Relaxed crystal structures

CdInSbTe (Pca21), relaxed in r2SCAN+rVV10:
{"group": "Pca2_1", "cell": {"a": 7.964, "b": 9.211, "c": 7.56}, "sites": [["In", "4a", 0.0837, 0.114, 0.003], ["Cd", "4a", 0.0844, 0.6322, 0.0129], ["Sb", "4a", 0.0863, 0.13, 0.3747], ["Te", "4a", 0.0786, 0.6248, 0.3892]]}
